Relaxed structures: Fm-3m Co(111) on Cmcm NiB(010)

5 cells of Co(111) on 3 of NiB(010), with [1-21] along [10-1]; the film is strained by +0.7% and −3.5% in the plane and +1.5% along its normal. The learned potential PET-MAD placed the film on the substrate, for up to three pairs of terminations. DFT then relaxed up to 6 Å on each side of the interface, with the rest of the substrate held and the rest of the film rigid, and the same atoms of each slab alone.

The interface (B18Co30Ni18), relaxed in r2SCAN+rVV10:
66
Lattice="2.9079 2.959 0 -5.8159 2.959 0 0 0 35.84" pbc="T T F"
Ni 0.002 0.741 7.14
Ni -2.906 3.7 7.14
Ni 0.002 3.7 7.14
B -4.362 2.22 7.55
B -1.454 2.22 7.55
B 1.454 2.22 7.55
B -1.453 0.741 8.578
B -4.361 3.7 8.578
B -1.453 3.7 8.578
Ni -2.91 2.22 9.187
Ni -0.002 2.22 9.187
Ni -2.91 5.179 9.187
Ni -4.364 3.699 10.675
Ni -1.456 3.699 10.675
Ni 1.452 3.699 10.675
B -2.908 2.219 11.237
B 0 2.219 11.237
B -2.908 5.178 11.237
B -0.004 0.736 12.247
B -2.908 3.701 12.24
B -0.006 3.697 12.246
Ni -4.359 2.225 12.81
Ni -1.457 2.217 12.815
Ni 1.442 2.209 12.821
Ni 0.008 0.703 14.313
Ni -2.903 3.714 14.278
Ni -0.039 3.708 14.314
B 1.454 2.149 14.906
B -4.352 2.23 14.861
B -1.492 2.244 14.856
B 1.418 3.674 15.841
Ni -0.068 2.184 16.31
Ni -2.916 2.305 16.321
Ni -2.855 5.13 16.336
B -4.441 3.662 16.944
B -1.342 3.759 16.921
Co -0.175 0.938 18.439
Co -4.266 2.17 18.424
Co 0.398 3.369 18.409
Co -1.887 2.706 18.541
Co -3.682 4.52 18.571
Co -1.526 1.372 20.501
Co 0.773 1.995 20.466
Co -3.267 3.169 20.509
Co -0.944 3.777 20.466
Co -2.688 5.548 20.507
Co -2.878 1.831 22.537
Co -0.558 2.425 22.521
Co 1.77 3.011 22.53
Co -4.624 3.611 22.527
Co -2.295 4.199 22.53
Co -0.146 1.093 24.557
Co -4.217 2.276 24.557
Co -1.891 2.868 24.557
Co 0.436 3.46 24.557
Co -3.635 4.644 24.557
Co -1.503 1.487 26.61
Co 0.823 2.079 26.61
Co -3.248 3.263 26.61
Co -0.921 3.854 26.61
Co -2.666 5.63 26.61
Co -2.86 1.882 28.663
Co -0.534 2.474 28.663
Co 1.793 3.066 28.663
Co -4.605 3.657 28.663
Co -2.278 4.249 28.663

The strained slab of Fm-3m Co(111) alone (Co30), relaxed in r2SCAN+rVV10:
30
Lattice="2.9079 2.959 0 -5.8159 2.959 0 0 0 24" pbc="T T F"
Co -0.21 0.939 6.967
Co -1.955 2.714 6.967
Co 0.371 3.306 6.967
Co -3.7 4.489 6.967
Co -1.373 5.081 6.967
Co -1.557 1.355 8.941
Co 0.769 1.947 8.94
Co -3.302 3.13 8.941
Co -0.976 3.722 8.941
Co -2.72 5.497 8.941
Co -2.906 1.77 10.994
Co -0.58 2.362 10.994
Co 1.747 2.954 10.994
Co -4.651 3.546 10.994
Co -2.324 4.138 10.994
Co -0.188 1.004 13.026
Co -4.259 2.187 13.026
Co -1.933 2.779 13.026
Co 0.394 3.371 13.026
Co -3.677 4.555 13.026
Co -1.545 1.398 15.079
Co 0.782 1.99 15.079
Co -3.29 3.174 15.079
Co -0.963 3.766 15.079
Co -2.708 5.541 15.079
Co -2.902 1.793 17.132
Co -0.576 2.385 17.132
Co 1.751 2.977 17.132
Co -4.647 3.568 17.132
Co -2.32 4.16 17.132
